Relaxed crystal structures

MoCl4 (P2/m), relaxed in r2SCAN+rVV10:
{"group": "P2/m", "cell": {"a": 5.682, "b": 3.585, "c": 5.888, "beta": 90.99}, "sites": [["Mo", "1a", 0, 0, 0], ["Cl", "2m", 0.2591, 0, 0.3043], ["Cl", "2n", 0.2241, 0.5, 0.8231]]}

AlMoCl6 (P-31m), relaxed in r2SCAN+rVV10:
{"group": "P-31m", "cell": {"a": 5.944, "c": 11.812}, "sites": [["Mo", "2c", "1/3", "2/3", 0], ["Al", "2d", "1/3", "2/3", 0.5], ["Cl", "6k", 0.3346, 0, 0.122], ["Cl", "6k", 0.6428, 0, 0.3881]]}

Mo5Se6Cl6 (P31m), relaxed in r2SCAN+rVV10:
{"group": "P31m", "cell": {"a": 5.782, "c": 12.668}, "sites": [["Mo", "2b", "1/3", "2/3", 0], ["Mo", "3c", 0.3334, 0, 0.4997], ["Cl", "3c", 0.3305, 0, 0.1166], ["Cl", "3c", 0.6696, 0, 0.8834], ["Se", "1a", 0, 0, 0.3698], ["Se", "2b", "1/3", "2/3", 0.3697], ["Se", "1a", 0, 0, 0.6295], ["Se", "2b", "1/3", "2/3", 0.6296]]}

MoSCl (P21/m), relaxed in r2SCAN+rVV10:
{"group": "P2_1/m", "cell": {"a": 3.452, "b": 4.858, "c": 7.279, "beta": 93.12}, "sites": [["Mo", "2e", 0.187, 0.25, 0.1179], ["S", "2e", 0.6707, 0.25, 0.8769], ["Cl", "2e", 0.7329, 0.25, 0.3648]]}
